Relaxed surfaces of PbTiSnO6 (Pca21)

Miller indices refer to the conventional cell with roughly a = 5.7 Å, b = 14.3 Å, c = 5.2 Å. A slab's termination, or an adsorbate's site, needn't be the most stable one. Unless it was free, the lattice is the bulk crystal's, which may come from another functional.

A (131) slab (96 O, 16 Pb, 16 Sn and 16 Ti atoms), relaxed in r2SCAN+rVV10 with the first 56 atoms held:
144
Lattice="7.6998 0 0 2.7177 18.3417 0 0 0 26.4737" pbc="T T F"
O 4.1 11.226 11.137
O 7.31 17.172 11.14
O 1.623 7.901 11.445
Ti 7.199 3.06 11.512
Pb 5.309 6.099 11.548
Sn 1.627 0.071 11.608
Sn 6.458 15.364 11.615
O 5.871 1.635 11.708
Pb 3.195 9.327 11.685
Ti 8.558 12.415 11.66
O 5.085 13.829 11.823
O 5.466 4.033 11.949
Pb 1.919 5.839 11.873
O 9.026 10.615 11.897
Ti 4.093 2.638 12.038
Pb 7.505 9.066 12.01
O 4.717 16.458 12.028
Sn 3.304 14.969 12.107
Sn 8.891 18.017 12.1
Ti 5.452 11.993 12.186
O 3.183 0.975 12.528
O 6.956 7.059 12.493
O 2.741 3.827 12.562
O 2.321 13.212 12.59
O 9.424 16.087 12.726
O 3.737 6.64 12.89
O 5.89 10.124 12.863
O 7.23 12.53 13.095
O 0.254 0.197 13.152
O 7.667 3.216 13.321
O 6.831 15.373 13.614
O 3.352 9.379 13.79
O 1.37 5.798 13.937
O 4.542 11.871 13.915
O 7.907 17.922 13.919
O 4.531 2.377 14.008
O 8.327 8.825 14.123
O 3.838 14.771 14.126
O 5.85 5.5 14.431
Ti 3.727 0.659 14.498
Pb 1.837 3.698 14.534
Ti 5.086 10.014 14.646
Sn 2.986 12.963 14.601
Sn 8.572 16.011 14.594
Pb 7.423 6.926 14.671
O 5.116 17.575 14.693
O 9.312 11.428 14.808
O 1.993 1.632 14.934
Pb 6.146 3.438 14.859
O 5.553 8.214 14.883
Ti 0.621 0.237 15.023
Pb 4.032 6.665 14.996
O 8.944 14.057 15.014
Sn 7.532 12.568 15.093
Sn 5.418 15.616 15.086
Ti 1.98 9.592 15.171
O 6.914 8.041 7.387
O 3.384 1.745 7.672
O 8.431 10.699 7.865
O 2.554 14.066 7.907
O 0.326 1.134 8.004
O 4.344 4.376 8.024
O 3.646 7.128 7.998
O 3.698 16.517 7.963
O 7.509 13.535 8.137
O 5.045 10.346 8.273
Pb 8.611 8.639 8.515
O 1.528 4.012 8.593
Ti 3.053 5.485 8.567
O 8.506 16.3 8.626
Sn 10.008 17.775 8.645
Sn 4.909 2.541 8.673
Pb 5.321 8.19 8.736
Pb 6.725 11.66 8.676
O 4.803 13.001 8.731
Ti 4.031 14.897 8.719
O 5.465 0.509 8.843
O 1.166 6.421 8.763
Sn 1.852 2.006 8.925
Pb 3.311 11.522 9.046
Ti 8.822 14.314 9.034
Ti 7.644 5.032 9.201
Sn 6.804 17.373 9.196
O 6.609 3.355 9.428
O 2.701 9.48 9.417
O 5.802 15.634 9.535
O 6.212 6.178 9.576
O 2.453 0.103 9.73
O 9.361 12.525 9.905
O 7.112 9.116 9.951
O 2.933 14.997 10.168
O 3.631 2.578 10.252
O 3.403 5.565 10.379
O 10.286 17.776 10.648
O 6.804 11.79 10.814
O 0.913 1.985 10.88
O 4.771 8.159 10.854
O 8.003 14.271 10.936
O 8.001 4.788 11.006
O 3.467 4.633 15.477
O 10.134 16.873 15.537
O 6.999 1.378 15.616
O 6.55 10.824 15.587
O 6.003 13.707 15.782
O 7.973 4.18 15.895
O 2.42 7.717 15.861
O 3.784 10.128 16.066
O 7.216 16.195 16.106
O 4.254 0.818 16.261
O 3.488 12.93 16.529
O 7.651 6.919 16.724
O 8.758 9.472 16.904
O 4.439 15.565 16.896
O 5.61 3.43 16.968
O 3.815 18.292 17.117
O 4.826 6.409 17.17
O 8.114 12.344 17.212
Ti 2.874 16.54 17.311
Sn 7.175 10.534 17.511
Pb 3.883 4.543 17.593
Pb 6.07 1.306 17.681
O 2.363 3.058 17.695
Sn 5.187 13.675 17.717
O 9.391 15.132 17.745
Ti 1.721 7.664 17.806
Pb 2.828 0.882 17.893
Pb 8.128 4.163 18.03
O 5.835 9.076 18.041
Sn 2.169 13.107 18.036
Ti 7.489 16.175 17.965
O 2.046 5.72 18.113
Ti 6.516 7.106 18.125
Sn 4.004 10.189 18.065
O 9.067 17.532 18.079
O 5.549 11.639 18.168
O 6.781 14.597 18.492
O 6.257 17.307 18.53
O 3.107 8.478 18.576
O 7.665 2.24 18.697
O 2.498 11.26 18.757
O 6.66 5.437 18.877
O 4.426 1.715 18.955
O 8.009 7.83 18.967
O 3.732 13.854 19.048

A (130) slab (72 O, 12 Pb, 12 Sn and 12 Ti atoms), relaxed in r2SCAN+rVV10:
108
Lattice="5.1708 0 0 0 22.2991 0 0 0 24.8239" pbc="T T F"
O 2.081 15.249 7.27
O 0.213 11.33 7.429
O 2.339 0.351 7.645
O 0.376 3.953 7.602
O 0.292 18.99 7.623
O 2.344 7.567 7.727
O 2.782 12.258 7.993
Pb 3.661 14.216 7.992
O 4.584 16.352 8.134
O 4.825 8.387 8.232
Pb 3.815 10.304 8.187
O 4.847 1.225 8.308
O 3.005 19.875 8.284
Sn 4.002 3.069 8.386
O 3.062 4.961 8.355
Ti 4.047 18.132 8.372
Sn 3.851 21.706 8.429
Ti 3.743 6.743 8.513
O 0.217 13.831 9.035
O 2.024 9.813 9.125
O 2.249 17.688 9.07
Ti 1.315 19.409 9.124
O 0.394 6.286 9.23
Ti 1.263 8.025 9.196
Pb 1.216 15.834 9.204
O 0.473 21.171 9.169
O 2.263 2.626 9.271
Sn 1.309 4.489 9.338
Pb 1.167 11.92 9.325
Sn 1.361 0.801 9.379
O 2.757 14.53 9.939
O 4.861 18.481 9.96
O 2.98 7.225 10.09
O 4.595 10.942 10.126
O 4.853 3.505 10.178
O 3.054 22.246 10.234
O 1.973 19.63 11.018
O 0.502 8.341 11.052
O 0.206 15.945 11.095
O 0.419 0.963 11.224
O 2.252 4.714 11.171
O 2.247 12.032 11.204
Pb 3.767 14.733 11.802
O 2.799 16.741 11.82
Pb 3.704 18.657 11.775
Ti 3.905 0.211 11.92
Sn 3.922 3.784 11.949
Sn 3.974 7.495 11.853
O 3.11 9.429 11.938
Ti 3.886 11.166 11.865
O 4.866 12.934 11.89
O 4.832 5.667 11.971
O 4.54 20.734 11.975
O 2.974 2.002 12.053
O 0.388 10.731 12.77
O 1.954 14.298 12.849
O 0.525 3.305 12.886
O 2.246 7.067 12.853
Sn 1.337 8.949 12.875
Ti 1.319 12.522 12.903
O 2.281 22.098 12.934
Ti 1.3 1.567 12.959
Sn 1.388 5.239 12.97
Pb 1.119 16.375 13.049
O 0.214 18.292 13.004
Pb 1.181 20.299 13.022
O 4.832 0.702 13.619
O 3.004 11.77 13.6
O 4.838 8.019 13.653
O 2.792 19.088 13.729
O 3.087 4.393 13.772
O 4.558 15.402 13.806
O 2.268 9.229 14.645
O 0.469 12.786 14.59
O 2.009 1.792 14.698
O 0.395 5.508 14.734
O 2.276 16.552 14.864
O 0.172 20.503 14.885
Sn 3.946 11.933 15.445
Pb 3.752 0.814 15.498
Sn 3.894 8.245 15.485
Ti 3.848 4.708 15.628
O 2.979 6.448 15.594
O 4.849 10.107 15.552
Pb 3.801 19.198 15.62
O 4.61 2.92 15.699
O 3.058 13.862 15.655
Ti 3.901 15.624 15.7
O 4.834 17.344 15.754
O 2.802 21.202 15.789
Ti 1.157 5.991 16.31
Sn 1.417 9.665 16.438
Sn 1.266 13.326 16.395
O 0.476 7.772 16.469
O 2.262 11.509 16.516
O 0.42 15.158 16.54
Ti 1.461 16.9 16.451
Pb 1.23 2.429 16.637
O 2.239 4.346 16.592
O 1.999 18.681 16.689
O 0.196 0.476 16.831
Pb 1.075 20.816 16.832
O 4.929 5.166 17.097
O 2.962 8.78 17.222
O 4.925 12.383 17.178
O 2.878 16.042 17.2
O 2.798 1.404 17.394
O 4.667 19.784 17.553

A (100) slab (48 O, 8 Pb, 8 Sn and 8 Ti atoms), relaxed in r2SCAN+rVV10:
72
Lattice="5.1708 0 0 0 14.2934 0 0 0 25.2593" pbc="T T F"
O 2.653 0.047 7.23
O 5.094 2.677 7.418
O 5.031 7.102 7.469
O 2.758 4.726 7.601
O 2.811 9.454 7.646
O 4.799 11.774 7.598
Ti 1.315 3.69 8.112
Pb 1.261 13.046 8.09
Sn 1.271 8.292 8.157
Pb 3.819 1.352 8.527
Ti 3.848 10.611 8.715
Sn 3.933 5.935 8.75
O 2.091 2.447 9.167
O 0.439 4.846 9.225
O 0.281 9.608 9.212
O 0.156 0.077 9.273
O 2.306 7.044 9.278
O 2.315 11.674 9.255
O 2.753 0.031 10.149
O 4.859 7.079 10.34
O 4.844 11.653 10.302
O 2.931 9.622 10.409
O 4.605 2.414 10.456
O 3.09 4.883 10.481
Ti 1.28 10.632 10.727
Sn 1.347 5.952 10.822
Pb 1.201 1.257 10.929
Pb 3.735 12.979 11.478
Sn 3.923 8.361 11.635
Ti 3.909 3.66 11.677
O 1.924 11.875 11.946
O 0.395 4.661 12.026
O 0.5 9.42 11.957
O 2.3 2.63 12.095
O 2.255 7.236 12.087
O 0.141 14.24 12.208
O 2.727 14.24 13.051
O 4.885 2.63 13.164
O 2.98 4.661 13.233
O 4.841 7.236 13.172
O 3.086 9.42 13.303
O 4.51 11.875 13.314
Ti 1.323 3.66 13.582
Sn 1.337 8.361 13.625
Pb 1.15 12.979 13.781
Pb 3.787 1.257 14.33
Sn 3.933 5.952 14.437
Ti 3.865 10.632 14.533
O 2.02 2.414 14.803
O 0.505 4.883 14.778
O 2.274 7.079 14.919
O 0.345 9.622 14.851
O 2.258 11.653 14.958
O 0.167 0.031 15.11
O 2.741 0.077 15.986
O 3.025 4.846 16.034
O 4.892 7.044 15.981
O 2.867 9.608 16.047
O 4.9 11.674 16.004
O 4.677 2.447 16.092
Sn 1.347 5.935 16.509
Ti 1.262 10.611 16.544
Pb 1.233 1.352 16.733
Ti 3.901 3.69 17.147
Sn 3.856 8.292 17.102
Pb 3.846 13.046 17.169
O 0.226 9.454 17.614
O 0.173 4.726 17.658
O 2.213 11.774 17.662
O 2.509 2.677 17.841
O 2.445 7.102 17.79
O 0.068 0.047 18.029

A (121) slab (96 O, 16 Pb, 16 Sn and 16 Ti atoms), relaxed in r2SCAN+rVV10 with the first 65 atoms held:
144
Lattice="7.6998 0 0 -0.7548 16.2179 0 0 0 29.272" pbc="T T F"
Sn 5.1 4.311 11.742
Ti -0.134 6.914 11.691
O 1.069 0.116 11.837
O -0.491 11.004 11.792
O 6.214 8.179 11.987
O 6.824 13.863 12.172
Sn 7.213 1.316 12.31
Sn 1.946 4.013 12.298
O 5.472 2.468 12.514
O 6.655 5.37 12.479
O 4.1 13.379 12.602
O 3.44 7.718 12.847
O 5.085 16.064 12.796
Sn 4.059 1.018 12.866
Ti 0.858 14.644 12.897
O 4.842 10.369 12.976
O 3.726 4.72 13.236
O 2.479 2.232 13.269
O 1.623 10.168 13.517
Pb 3.195 11.613 13.49
O 1.326 12.918 13.461
Ti 5.452 14.326 13.491
O 0.304 7.02 13.676
O 2.321 15.599 13.664
Pb 5.309 8.416 13.95
Pb -0.195 11.417 13.857
O 0.962 4.255 14.103
O 7.585 1.694 14.273
Pb 1.919 8.219 14.317
O -0.47 15.021 14.286
Ti 7.199 5.422 14.474
O 5.89 12.614 14.501
O 5.466 6.458 14.724
O 6.956 9.533 14.701
O 4.592 1.196 14.887
O 5.871 4.057 14.928
Sn 1.627 2.501 15.119
Ti 4.093 5.104 15.068
O 3.737 9.194 15.169
O 4.542 14.524 15.214
O 2.741 6.368 15.364
O 3.352 12.052 15.549
Sn 6.173 2.203 15.674
Sn 2.986 15.724 15.687
O 1.999 0.658 15.891
O 3.183 3.559 15.856
O 0.627 11.569 15.978
O -0.033 5.908 16.223
O 1.612 14.253 16.173
Sn -0.168 15.426 16.243
Ti 5.086 12.834 16.274
O 1.37 8.559 16.353
O 6.706 0.422 16.646
O 0.254 2.91 16.613
O 5.553 11.108 16.838
O 5.85 8.357 16.894
Pb -0.277 9.803 16.867
Ti 1.98 12.515 16.868
O 6.548 13.788 17.041
O 4.531 5.21 17.053
Pb 4.032 9.606 17.234
Pb 1.837 6.606 17.327
O 5.189 2.445 17.48
O 3.358 16.101 17.649
O 3.758 13.211 17.662
O 0.001 7.755 7.326
O 4.693 9.59 7.465
O 6.92 5.024 7.612
Ti 6.256 8.646 7.913
O 3.853 4.511 7.954
O 5.026 7.332 8.228
Sn 0.694 6.126 8.386
Ti 3.372 8.696 8.413
O 4.451 1.649 8.492
O 2.039 9.844 8.548
Sn 5.361 5.471 8.786
O 2.388 7.031 8.933
Sn 3.084 3.037 8.971
O 1.296 4.166 8.98
O 2.632 15.403 8.992
O 1.593 1.604 9.194
O -0.153 15.113 9.194
O 6.784 9.496 9.457
O 0.657 12.223 9.453
Ti 4.845 0.27 9.575
Sn -0.085 2.796 9.564
O 5.935 3.858 9.93
O 7.127 6.446 9.944
O 4.892 14.641 9.936
O 5.093 11.977 9.952
Ti 1.158 15.983 9.982
Pb 6.759 13.384 10.098
O 6.589 1.16 10.22
O 3.841 8.784 10.241
Pb 1.049 10.321 10.361
Pb 3.331 13.304 10.472
O 4.378 5.968 10.666
O 3.347 3.451 10.926
O 3.72 0.655 10.955
Pb 5.381 10.102 10.96
Ti 2.961 7.192 11.081
O 1.257 8.284 11.221
O 1.645 14.382 11.166
O 2.768 11.375 11.251
O 0.394 3.002 11.519
O 1.649 5.856 11.54
Pb 6.156 6.387 17.729
Ti 3.73 3.584 17.825
O 2.415 10.811 17.899
O 3.429 7.742 18.138
O 2.058 4.715 18.22
O 2.365 2.226 18.374
O 0.35 15.62 18.387
Ti 0.633 3.179 18.544
Sn 5.829 0.744 18.571
O 0.286 7.362 18.623
O 1.04 12.742 18.591
O 6.996 4.629 18.841
O -0.074 10.22 18.89
Sn -0.56 13.883 18.994
Sn 2.83 0.315 19.11
O 7.386 1.828 19.202
O 4.816 9.848 19.408
O 5.491 15.083 19.412
O 4.32 4.128 19.51
Sn 3.949 13.669 19.608
O 5.523 6.831 19.822
Ti 1.692 11.168 19.799
O 5.805 12.568 19.801
O 4.437 1.165 19.949
O 2.416 14.817 20.112
Pb 3.872 8.157 20.193
Ti 6.51 10.68 20.236
O 3.086 12.076 20.437
O 2.007 9.328 20.48
O 1.118 3.481 20.57
Pb 6.068 4.914 20.734
Pb 0.428 7.783 20.703
Pb 2.77 4.562 20.915
O 2.498 6.72 20.904
O 0.29 11.545 20.931
O 6.622 9.164 21.288
O -0.081 6.001 21.684
O 4.491 4.759 22.123

A (120) slab (72 O, 12 Pb, 12 Sn and 12 Ti atoms), relaxed in r2SCAN+rVV10:
108
Lattice="5.1708 0 0 0 18.2894 0 0 0 27.832" pbc="T T F"
O 2.26 11.968 7.315
O 2.932 14.64 7.278
O 2.605 17.447 7.57
O 4.73 2.737 7.933
Ti 3.822 16.006 7.963
O 2.935 8.93 8.083
O 5.017 17.705 8.167
Sn 1.503 13.581 8.267
Pb 3.562 1.016 8.396
O 2.119 5.774 8.434
Sn 1.695 10.482 8.411
O 0.441 15.3 8.351
O 2.205 2.734 8.587
Pb 3.598 4.407 8.771
O 0.075 12.173 8.765
Ti 1.303 17.103 9.135
O 4.578 6.827 9.417
O 0.312 9.517 9.41
Ti 3.841 8.489 9.584
O 3.036 15.995 9.626
O 1.903 0.403 9.733
O 2.417 13.273 10.063
O 5.159 4.254 10.243
O 2.847 10.488 10.167
Pb 1.054 2.422 10.288
Pb 1.206 6.15 10.379
Sn 4.087 12.111 10.44
O 4.457 1.264 10.454
O 2.245 8.031 10.693
O 2.606 4.55 10.869
O 0.525 16.712 10.867
O 4.952 13.936 11.003
Ti 1.216 9.575 11.366
O 0.567 11.404 11.448
Sn 3.997 15.688 11.385
O 4.762 8.718 11.583
O 2.327 2.034 11.935
Sn 1.455 13.241 11.972
O 3.169 17.558 12.009
Ti 3.924 0.979 12.271
O 2.291 15.066 12.294
O 0.27 5.957 12.377
O 3.201 12.263 12.417
Pb 3.839 4.546 12.588
O 4.964 2.732 12.662
Sn 1.38 16.911 12.793
O 0.457 0.406 13.032
O 1.995 9.451 13.024
O 2.858 6.473 13.125
O 4.896 15.78 13.239
Pb 3.818 8.329 13.449
Ti 1.409 2.182 13.692
O 2.067 3.908 13.795
O 0.494 13.032 13.755
O 4.652 10.33 14.037
O 3.08 1.206 14.077
Ti 3.994 12.056 14.14
Pb 1.232 5.909 14.383
O 2.31 16.747 14.593
O 0.273 7.764 14.707
O 4.581 4.787 14.808
O 3.043 13.832 14.8
Sn 3.966 15.616 15.039
Pb 1.254 9.692 15.244
O 2.379 11.506 15.17
O 0.615 1.975 15.415
O 2.856 8.281 15.455
O 4.876 17.461 15.538
Ti 1.339 13.258 15.561
O 0.584 14.969 15.823
Sn 4.04 0.997 15.86
O 4.912 12.204 15.897
O 2.176 5.52 16.249
O 3.152 2.833 16.384
Sn 1.411 16.839 16.447
Ti 3.802 4.663 16.466
O 2.367 0.302 16.829
O 0.02 9.687 16.963
O 3.111 15.815 16.965
O 4.83 6.207 17.139
Sn 1.501 2.127 17.392
O 1.871 12.974 17.378
Pb 3.792 8.088 17.453
Pb 3.64 11.816 17.544
O 2.574 9.983 17.589
O 0.262 3.75 17.665
O 5.003 0.965 17.769
O 4.488 13.835 18.099
Ti 1.256 5.748 18.248
O 0.451 16.532 18.206
O 2.898 4.72 18.422
O 1.993 7.411 18.415
Ti 3.888 15.424 18.697
O 2.661 2.065 19.067
Pb 1.013 9.831 19.061
O 4.79 11.504 19.245
Sn 4.281 3.755 19.421
O 4.704 8.463 19.398
Pb 0.977 13.222 19.436
O 3.027 17.227 19.481
Sn 4.089 0.656 19.565
O 0.35 5.308 19.749
O 2.432 14.822 19.665
O 2.145 11.501 19.899
Ti 1.237 16.521 19.869
O 0.02 15.08 20.262
O 4.845 2.27 20.517
O 0.346 17.887 20.554

A (110) slab (48 O, 8 Pb, 8 Sn and 8 Ti atoms), relaxed in r2SCAN+rVV10:
72
Lattice="5.1708 0 0 0 15.39 0 0 0 25.2907" pbc="T T F"
O 4.9 14.985 7.546
O 0.157 2.891 7.627
O 2.799 7.561 7.571
O 2.16 10.677 7.662
Pb 1.014 1.15 8.165
O 4.537 5.389 8.253
Sn 1.606 8.97 8.327
O 3.082 13 8.448
Ti 3.733 6.808 8.939
O 2.519 2.814 8.981
Pb 1.002 4.322 9.026
Ti 4.051 14.34 9.029
O 0.197 7.86 9.094
Sn 1.525 11.932 9.112
O 2.483 0.142 9.234
O 0.036 10.524 9.205
O 2.107 5.995 9.808
O 0.531 13.531 9.819
O 2.773 8.52 10.036
O 5.045 0.59 10.056
Pb 3.636 2.121 10.652
O 0.094 3.489 10.781
Sn 4.059 9.984 10.785
O 2.401 11.182 10.786
O 4.647 6.412 10.896
Ti 1.089 7.316 10.917
Ti 1.468 14.893 10.983
O 3.118 14.01 11.052
O 1.982 1.193 11.645
O 0.526 9.032 11.566
O 2.697 3.849 11.738
O 4.938 11.57 11.882
O 1.879 6.727 12.473
O 0.601 14.302 12.541
Pb 3.656 5.533 12.564
Sn 1.444 10.643 12.609
Pb 1.071 2.927 12.727
O 3.186 9.548 12.75
Sn 4.03 13.206 12.682
O 4.465 1.733 12.818
O 2.352 12.28 13.409
O 0.112 4.611 13.553
O 4.568 7.267 13.646
O 3.112 14.818 13.725
O 0.532 9.84 14.239
Ti 4.053 8.957 14.307
Ti 3.675 1.144 14.373
O 2.062 2.048 14.394
O 2.679 4.972 14.509
O 4.987 12.668 14.505
Sn 1.473 13.866 14.505
Pb 1.051 6.339 14.639
O 2.46 7.87 15.235
O 0.187 15.33 15.254
O 4.693 2.465 15.482
O 3.117 10.319 15.472
O 5.068 8.318 16.057
O 2.622 13.326 16.086
O 2.783 0.6 16.197
Sn 4.111 11.918 16.178
Pb 3.587 4.138 16.265
O 5.105 5.646 16.31
Ti 1.465 9.51 16.262
Ti 1.147 1.652 16.352
O 0.497 10.85 16.842
O 1.952 3.071 17.038
Sn 4.191 14.88 16.964
Pb 3.599 7.31 17.125
O 4.745 13.173 17.629
O 0.213 0.899 17.719
O 2.742 5.569 17.664
O 2.314 8.865 17.745

A (010) slab (24 O, 4 Pb, 4 Sn and 4 Ti atoms), relaxed in r2SCAN+rVV10:
36
Lattice="5.1708 0 0 0 5.7052 0 0 0 28.9157" pbc="T T F"
O 0.245 3.571 7.45
O 2.83 4.987 7.45
Pb 3.776 3.379 8.608
Pb 1.19 5.179 8.608
O 2.042 3.501 9.777
O 4.627 5.056 9.777
O 2.241 0.848 9.975
O 4.826 2.005 9.975
Ti 3.826 0.594 11.013
Ti 1.241 2.258 11.013
O 0.39 0.793 12.021
O 2.976 2.06 12.021
O 0.502 3.583 12.195
O 3.087 4.975 12.195
Sn 3.919 3.339 13.272
Sn 1.334 5.219 13.272
O 2.229 3.689 14.38
O 4.815 4.869 14.38
O 2.229 0.836 14.535
O 4.815 2.017 14.535
Sn 3.919 0.486 15.644
Sn 1.334 2.367 15.644
O 0.502 0.73 16.721
O 3.087 2.123 16.721
O 0.39 3.646 16.895
O 2.976 4.912 16.895
Ti 3.826 3.447 17.902
Ti 1.241 5.111 17.902
O 2.241 3.7 18.94
O 4.826 4.858 18.94
O 2.042 0.649 19.139
O 4.627 2.204 19.139
Pb 3.776 0.527 20.308
Pb 1.19 2.326 20.308
O 0.245 0.719 21.466
O 2.83 2.134 21.466

A (130) slab (120 O, 20 Pb, 20 Sn and 20 Ti atoms), relaxed in r2SCAN+rVV10 with the first 72 atoms held:
180
Lattice="5.1708 0 0 0 22.2991 0 0 0 32.1378" pbc="T T F"
O 0.5 3.296 12.782
O 0.397 10.739 12.85
O 2.28 22.09 12.766
Ti 1.316 1.577 12.914
O 2.23 7.065 12.898
O 1.974 14.322 12.919
Sn 1.33 5.246 13.021
Sn 1.33 8.956 13.029
O 0.189 18.309 13.024
Pb 1.195 20.301 13.044
Ti 1.316 12.575 13.095
Pb 1.195 16.445 13.211
O 4.866 0.622 13.46
O 4.816 7.953 13.64
O 2.774 18.963 13.569
O 3.085 4.361 13.671
O 2.982 11.725 13.673
O 4.56 15.397 13.817
O 1.974 1.715 14.664
O 0.397 5.387 14.808
O 2.23 9.16 14.841
O 0.5 12.752 14.81
O 0.189 20.449 14.912
O 2.28 16.49 15.021
Pb 3.78 0.668 15.269
Ti 3.901 4.537 15.386
Pb 3.78 19.11 15.437
Sn 3.916 8.157 15.451
Sn 3.916 11.866 15.46
O 2.774 21.102 15.457
O 4.56 2.791 15.562
O 2.982 6.374 15.631
O 4.816 10.047 15.582
Ti 3.901 15.536 15.567
O 3.085 13.816 15.699
O 4.866 17.321 15.715
O 2.28 4.17 16.423
O 0.5 7.675 16.439
O 0.397 15.118 16.507
Ti 1.316 5.956 16.571
O 2.23 11.444 16.555
O 1.974 18.701 16.576
O 0.189 0.389 16.681
Pb 1.195 2.381 16.701
Sn 1.33 9.625 16.678
Sn 1.33 13.335 16.686
Ti 1.316 16.954 16.752
Pb 1.195 20.824 16.868
O 4.866 5.001 17.117
O 2.774 1.043 17.226
O 3.085 8.74 17.328
O 4.816 12.332 17.297
O 2.982 16.104 17.33
O 4.56 19.776 17.474
O 1.974 6.094 18.321
O 0.397 9.766 18.465
O 2.23 13.539 18.498
O 0.5 17.131 18.467
O 0.189 2.529 18.569
O 2.28 20.87 18.678
Pb 3.78 5.047 18.926
Ti 3.901 8.916 19.043
Pb 3.78 1.19 19.094
O 2.774 3.182 19.114
Sn 3.916 12.536 19.108
Sn 3.916 16.245 19.117
O 4.56 7.17 19.219
O 4.816 14.426 19.239
Ti 3.901 19.915 19.224
O 2.982 10.753 19.288
O 3.085 18.195 19.356
O 4.866 21.7 19.372
O 2.069 15.243 7.354
O 2.345 0.382 7.528
O 0.385 4.025 7.539
O 0.213 11.436 7.544
O 0.331 18.972 7.56
O 2.335 7.66 7.755
Pb 3.68 14.23 8.05
O 2.762 12.293 8.055
O 4.611 16.342 8.149
O 4.851 1.267 8.192
O 3.036 19.884 8.206
Sn 4.006 3.12 8.29
O 3.063 5.023 8.319
O 4.817 8.461 8.285
Pb 3.813 10.371 8.257
Ti 4.085 18.139 8.292
Sn 3.867 21.731 8.291
Ti 3.724 6.815 8.501
O 2.287 17.709 9.047
O 0.485 21.194 9.048
Ti 1.359 19.434 9.088
O 2.271 2.666 9.187
O 0.385 6.339 9.223
O 2.022 9.864 9.212
O 0.184 13.874 9.207
Sn 1.366 0.831 9.267
Sn 1.31 4.543 9.295
Ti 1.247 8.087 9.273
Pb 1.227 15.875 9.293
Pb 1.181 11.977 9.452
O 4.904 18.486 9.889
O 2.744 14.518 9.989
O 4.851 3.531 10.086
O 2.959 7.256 10.101
O 3.065 22.25 10.097
O 4.58 10.982 10.212
O 1.978 19.637 10.953
O 0.417 0.977 11.1
O 0.504 8.37 11.114
O 2.209 4.747 11.155
O 0.24 16.004 11.199
O 2.246 12.066 11.324
Pb 3.734 18.632 11.659
Ti 3.932 0.183 11.756
Sn 3.898 3.791 11.827
Sn 3.948 7.506 11.844
Pb 3.792 14.745 11.804
O 2.802 16.729 11.822
Ti 3.882 11.17 11.933
O 4.565 20.709 11.915
O 2.987 1.993 11.993
O 4.804 5.673 11.956
O 3.091 9.432 12.052
O 4.859 12.944 12.062
O 2.274 8.547 20.075
O 0.505 12.06 20.086
O 0.401 19.498 20.145
O 1.98 0.782 20.223
Ti 1.296 10.321 20.204
O 2.219 15.818 20.182
O 0.216 4.763 20.316
Pb 1.206 6.746 20.334
Sn 1.362 13.986 20.293
Sn 1.313 17.701 20.311
Ti 1.346 21.309 20.381
Pb 1.149 2.86 20.479
O 4.831 9.425 20.814
O 2.825 5.487 20.939
O 3.089 13.122 21.024
O 4.795 16.745 20.983
O 3.002 20.514 21.038
O 4.564 1.855 21.184
O 1.994 10.51 21.926
O 0.373 14.236 22.037
O 0.48 21.541 22.041
O 0.158 6.974 22.149
O 2.265 17.961 22.052
O 2.318 3.006 22.249
Pb 3.766 9.514 22.686
Pb 3.812 5.617 22.845
Sn 3.895 16.949 22.843
O 2.769 7.618 22.93
O 4.607 11.627 22.926
Ti 3.832 13.405 22.865
O 2.971 15.152 22.915
Sn 3.951 20.66 22.871
O 4.856 18.826 22.951
O 3.07 0.298 23.09
Ti 3.944 2.058 23.05
O 4.873 3.783 23.091
Ti 1.138 14.677 23.637
Ti 1.5 3.353 23.846
O 0.478 16.469 23.819
Sn 1.42 18.372 23.848
Sn 1.282 22.059 23.847
O 0.45 1.607 23.932
Pb 1.228 11.12 23.881
O 2.231 13.031 23.853
O 2.266 20.224 23.946
O 2.025 5.149 23.989
Pb 1.094 7.262 24.088
O 0.176 9.198 24.083
O 4.92 13.832 24.382
O 2.916 2.52 24.578
O 2.799 10.056 24.594
O 2.971 17.466 24.599
O 4.931 21.11 24.61
O 4.655 6.248 24.783
